Relaxed point defects in TmFe3Si2 (Pmmn)

Each is one defect in a periodic cell, named by the atoms that it adds and removes. Nearby atoms may have rearranged, and its site needn't be the most stable one. Unless it was free, the lattice is the bulk crystal's, which may come from another functional.

One Tm vacancy (Fe54Si36Tm17, net moment 95.5 μB), relaxed in r2SCAN:
107
Lattice="0 -10.4666 0 -11.2601 0 0 -22.5201 0 -13.1278" pbc="T T T"
Fe -32.865 -9.607 -13.093
Fe -29.056 -6.167 -13.117
Fe -32.857 -6.101 -13.092
Fe -30.939 -4.356 -13.118
Fe -32.862 -2.609 -13.093
Fe -29.051 -9.597 -13.02
Si -30.974 -9.602 -11.559
Si -23.598 -9.601 -11.566
Si -30.949 -6.111 -11.575
Si -27.064 -6.105 -11.573
Si -23.608 -6.1 -11.581
Si -30.946 -2.605 -11.577
Si -27.048 -2.614 -11.587
Si -23.628 -2.616 -11.594
Si -27.035 -9.597 -11.527
Fe -25.332 -7.845 -10.876
Fe -25.336 -4.363 -10.867
Fe -25.333 -0.874 -10.878
Tm -21.677 -4.356 -10.465
Tm -28.975 -7.858 -10.436
Tm -21.686 -7.849 -10.448
Tm -28.972 -4.353 -10.444
Tm -28.966 -0.874 -10.444
Tm -21.694 -0.885 -10.446
Fe -19.703 -9.608 -9.284
Fe -19.693 -6.107 -9.289
Fe -19.685 -2.607 -9.287
Fe -26.699 -9.613 -9.154
Fe -23.953 -9.612 -9.178
Fe -26.694 -6.106 -9.169
Fe -23.97 -6.093 -9.178
Fe -26.706 -2.605 -9.172
Fe -23.955 -2.627 -9.182
Si -25.326 -7.868 -8.366
Si -25.322 -0.884 -8.353
Si -25.341 -4.345 -8.343
Si -21.723 -9.604 -8.151
Si -17.684 -9.608 -8.154
Si -21.718 -6.096 -8.162
Si -21.704 -2.629 -8.152
Si -17.666 -6.111 -8.146
Si -17.671 -2.597 -8.126
Fe -16.303 -7.876 -7.39
Fe -23.095 -7.844 -7.407
Fe -23.099 -4.36 -7.402
Fe -16.307 -4.353 -7.378
Fe -23.096 -0.893 -7.411
Fe -16.283 -0.852 -7.352
Tm -19.703 -7.852 -7.019
Tm -19.672 -4.364 -7
Tm -19.705 -0.874 -6.989
Tm -14.022 -9.609 -6.095
Tm -14.103 -6.129 -6.13
Tm -14.099 -2.607 -6.06
Fe -17.505 -9.583 -5.734
Fe -10.689 -9.577 -5.728
Fe -17.448 -6.167 -5.706
Fe -10.68 -6.099 -5.724
Fe -10.659 -2.675 -5.72
Fe -17.422 -2.555 -5.675
Si -12.067 -7.838 -4.975
Si -16.096 -4.378 -4.953
Si -12.084 -4.378 -4.965
Si -11.982 -0.908 -5.008
Si -16.087 -7.944 -4.931
Si -16.091 -0.734 -4.873
Si -8.487 -9.585 -4.758
Si -8.425 -6.119 -4.75
Si -8.413 -2.62 -4.738
Fe -9.831 -7.832 -3.954
Fe -9.814 -4.374 -3.971
Fe -7.067 -7.897 -3.938
Fe -7.059 -4.374 -3.946
Fe -9.807 -0.892 -3.95
Fe -7.063 -0.815 -3.938
Fe -14.092 -7.881 -3.833
Fe -14.089 -4.473 -3.837
Fe -15.615 -9.622 -2.919
Tm -12.08 -9.601 -2.728
Tm -4.825 -6.166 -2.673
Tm -12.092 -6.117 -2.657
Tm -12.14 -2.619 -2.689
Tm -4.8 -2.586 -2.691
Fe -8.502 -9.607 -2.256
Fe -8.393 -6.185 -2.245
Fe -8.374 -2.523 -2.237
Si -14.143 -0.758 -1.682
Si -6.628 -8.026 -1.608
Si -10.176 -7.859 -1.569
Si -2.844 -7.924 -1.587
Si -6.71 -4.361 -1.575
Si -2.842 -4.371 -1.577
Si -10.131 -4.347 -1.59
Si -10.185 -0.885 -1.582
Si -6.601 -0.692 -1.622
Fe -0.911 -7.863 -0.063
Fe -4.735 -4.362 -0.065
Fe -0.916 -4.354 -0.077
Fe -2.829 -2.55 -0.087
Fe -0.926 -0.863 -0.099
Fe -4.703 -0.825 -0.073
Fe -2.809 -9.607 -0.009
Fe -8.419 -7.87 -0.009
Fe -4.708 -7.888 -0.044
Fe -2.823 -6.147 -0.038
Fe -6.527 -2.551 0.001
Fe -8.415 -0.859 -0.024

One Fe vacancy (Fe53Si36Tm18, net moment 98.2 μB), relaxed in r2SCAN:
107
Lattice="0 -10.4666 0 -11.2601 0 0 -22.5201 0 -13.1278" pbc="T T T"
Fe -32.869 -9.594 -13.067
Fe -29.061 -9.594 -13.067
Fe -30.965 -7.842 -13.102
Fe -32.869 -6.106 -13.072
Fe -29.061 -6.106 -13.072
Fe -30.965 -4.361 -13.112
Fe -32.869 -2.616 -13.072
Fe -29.061 -2.616 -13.072
Fe -30.965 -0.88 -13.102
Si -30.965 -9.594 -11.564
Si -27.074 -9.594 -11.552
Si -23.596 -9.594 -11.552
Si -27.057 -6.121 -11.556
Si -23.613 -6.121 -11.556
Si -27.057 -2.601 -11.556
Si -23.613 -2.601 -11.556
Si -30.965 -6.102 -11.542
Si -30.965 -2.62 -11.542
Fe -25.335 -7.866 -10.871
Fe -25.335 -4.361 -10.872
Fe -25.335 -0.857 -10.871
Tm -28.956 -4.361 -10.457
Tm -21.714 -4.361 -10.457
Tm -29.006 -7.85 -10.427
Tm -21.664 -7.85 -10.427
Tm -29.006 -0.873 -10.427
Tm -21.664 -0.873 -10.427
Fe -19.705 -5.996 -9.284
Fe -19.705 -2.727 -9.284
Fe -26.696 -9.594 -9.174
Fe -23.975 -9.594 -9.174
Fe -26.719 -6.097 -9.169
Fe -23.952 -6.097 -9.169
Fe -26.719 -2.625 -9.169
Fe -23.952 -2.625 -9.169
Si -25.335 -7.831 -8.369
Si -25.335 -4.361 -8.368
Si -25.335 -0.892 -8.369
Si -21.702 -6.1 -8.158
Si -17.708 -6.1 -8.158
Si -21.702 -2.622 -8.158
Si -17.708 -2.622 -8.158
Si -21.781 -9.594 -8.132
Si -17.629 -9.594 -8.132
Fe -23.103 -7.824 -7.407
Fe -16.307 -7.824 -7.407
Fe -23.096 -4.361 -7.4
Fe -16.314 -4.361 -7.4
Fe -23.103 -0.899 -7.407
Fe -16.307 -0.899 -7.407
Tm -19.705 -7.859 -7.054
Tm -19.705 -0.863 -7.054
Tm -19.705 -4.361 -6.979
Tm -14.075 -9.594 -6.138
Tm -14.075 -6.101 -6.109
Tm -14.075 -2.621 -6.109
Fe -17.474 -9.594 -5.728
Fe -10.676 -9.594 -5.728
Fe -17.469 -6.11 -5.726
Fe -10.681 -6.11 -5.726
Fe -17.469 -2.612 -5.726
Fe -10.681 -2.612 -5.726
Si -16.089 -7.856 -4.98
Si -12.061 -7.856 -4.98
Si -16.102 -4.361 -4.966
Si -12.048 -4.361 -4.966
Si -16.089 -0.866 -4.98
Si -12.061 -0.866 -4.98
Si -8.445 -9.594 -4.785
Si -8.445 -6.126 -4.768
Si -8.445 -2.596 -4.768
Fe -9.822 -7.863 -3.959
Fe -7.068 -7.863 -3.959
Fe -9.807 -4.361 -3.956
Fe -7.083 -4.361 -3.956
Fe -9.822 -0.859 -3.959
Fe -7.068 -0.859 -3.959
Fe -14.075 -7.858 -3.844
Fe -14.075 -4.361 -3.844
Fe -14.075 -0.864 -3.844
Tm -12.085 -9.594 -2.682
Tm -4.805 -9.594 -2.682
Tm -12.091 -6.11 -2.682
Tm -4.799 -6.11 -2.682
Tm -12.091 -2.612 -2.682
Tm -4.799 -2.612 -2.682
Fe -8.445 -9.594 -2.267
Fe -8.445 -6.106 -2.26
Fe -8.445 -2.616 -2.26
Si -10.162 -7.853 -1.564
Si -6.728 -7.853 -1.564
Si -2.815 -7.855 -1.568
Si -10.171 -4.361 -1.567
Si -6.719 -4.361 -1.567
Si -2.815 -4.361 -1.567
Si -10.162 -0.869 -1.564
Si -6.728 -0.869 -1.564
Si -2.815 -0.867 -1.568
Fe -2.815 -9.594 -0.006
Fe -4.721 -7.856 -0.046
Fe -0.909 -7.856 -0.046
Fe -2.815 -6.11 -0.017
Fe -4.715 -4.361 -0.044
Fe -0.915 -4.361 -0.044
Fe -2.815 -2.612 -0.017
Fe -4.721 -0.866 -0.046
Fe -0.909 -0.866 -0.046

One Si vacancy (Fe54Si35Tm18, net moment 96.9 μB), relaxed in r2SCAN:
107
Lattice="0 -10.4666 0 -11.2601 0 0 -22.5201 0 -13.1278" pbc="T T T"
Fe -32.867 -9.594 -13.076
Fe -30.968 -7.833 -13.118
Fe -32.885 -6.111 -13.071
Fe -29.06 -6.096 -13.088
Fe -30.971 -4.361 -13.123
Fe -32.885 -2.611 -13.071
Fe -29.06 -2.626 -13.088
Fe -30.968 -0.89 -13.118
Fe -25.507 -9.594 -12.977
Si -30.958 -9.594 -11.575
Si -30.955 -6.104 -11.565
Si -23.605 -6.1 -11.554
Si -30.955 -2.618 -11.565
Si -23.605 -2.622 -11.554
Si -23.64 -9.594 -11.522
Si -27.036 -6.129 -11.548
Si -27.036 -2.593 -11.548
Fe -25.331 -4.361 -10.859
Fe -25.275 -7.812 -10.85
Fe -25.275 -0.91 -10.85
Tm -28.945 -7.868 -10.498
Tm -28.963 -4.361 -10.457
Tm -28.945 -0.854 -10.498
Tm -21.676 -7.85 -10.444
Tm -21.671 -4.361 -10.445
Tm -21.676 -0.872 -10.444
Fe -19.676 -9.594 -9.302
Fe -19.681 -6.122 -9.296
Fe -19.681 -2.6 -9.296
Fe -26.621 -9.594 -9.233
Fe -26.688 -6.116 -9.172
Fe -23.933 -6.09 -9.158
Fe -26.688 -2.606 -9.172
Fe -23.933 -2.632 -9.158
Fe -23.944 -9.594 -9.144
Si -25.297 -7.835 -8.354
Si -25.326 -4.361 -8.36
Si -25.297 -0.887 -8.354
Si -21.699 -9.594 -8.156
Si -17.64 -9.594 -8.194
Si -21.696 -6.102 -8.152
Si -17.662 -6.123 -8.178
Si -21.696 -2.62 -8.152
Si -17.662 -2.599 -8.178
Fe -16.279 -7.853 -7.417
Fe -23.067 -7.844 -7.393
Fe -23.076 -4.361 -7.396
Fe -16.303 -4.361 -7.416
Fe -23.067 -0.878 -7.393
Fe -16.279 -0.869 -7.417
Tm -19.681 -7.854 -7.024
Tm -19.674 -4.361 -7.032
Tm -19.681 -0.868 -7.024
Tm -14.058 -9.594 -6.106
Tm -14.063 -6.106 -6.106
Tm -14.063 -2.616 -6.106
Fe -17.445 -9.594 -5.75
Fe -10.674 -9.594 -5.726
Fe -17.45 -6.105 -5.744
Fe -10.674 -6.102 -5.722
Fe -17.45 -2.618 -5.744
Fe -10.674 -2.62 -5.722
Si -16.082 -7.851 -4.985
Si -12.049 -7.848 -4.965
Si -16.082 -4.361 -4.984
Si -12.051 -4.361 -4.964
Si -16.082 -0.871 -4.985
Si -12.049 -0.874 -4.965
Si -8.43 -9.594 -4.773
Si -8.435 -6.098 -4.775
Si -8.435 -2.624 -4.775
Fe -9.809 -7.845 -3.957
Fe -7.064 -7.84 -3.99
Fe -9.815 -4.361 -3.952
Fe -7.057 -4.361 -3.972
Fe -9.809 -0.877 -3.957
Fe -7.064 -0.883 -3.99
Fe -14.073 -7.869 -3.82
Fe -14.073 -4.361 -3.833
Fe -14.073 -0.853 -3.82
Tm -12.076 -9.594 -2.689
Tm -4.839 -9.594 -2.69
Tm -12.12 -6.115 -2.669
Tm -4.787 -6.108 -2.691
Tm -12.12 -2.607 -2.669
Tm -4.787 -2.614 -2.691
Fe -8.471 -9.594 -2.282
Fe -8.465 -6.086 -2.272
Fe -8.465 -2.636 -2.272
Si -10.178 -7.846 -1.562
Si -6.748 -7.835 -1.603
Si -10.195 -4.361 -1.562
Si -6.716 -4.361 -1.583
Si -10.178 -0.876 -1.562
Si -6.748 -0.888 -1.603
Si -2.84 -7.905 -1.528
Si -2.825 -4.361 -1.55
Si -2.84 -0.817 -1.528
Fe -6.612 -9.594 -0.026
Fe -4.777 -7.895 -0.031
Fe -0.929 -7.876 -0.028
Fe -2.822 -6.133 -0.011
Fe -4.711 -4.361 -0.034
Fe -0.927 -4.361 -0.045
Fe -2.822 -2.589 -0.011
Fe -4.777 -0.827 -0.031
Fe -0.929 -0.846 -0.028
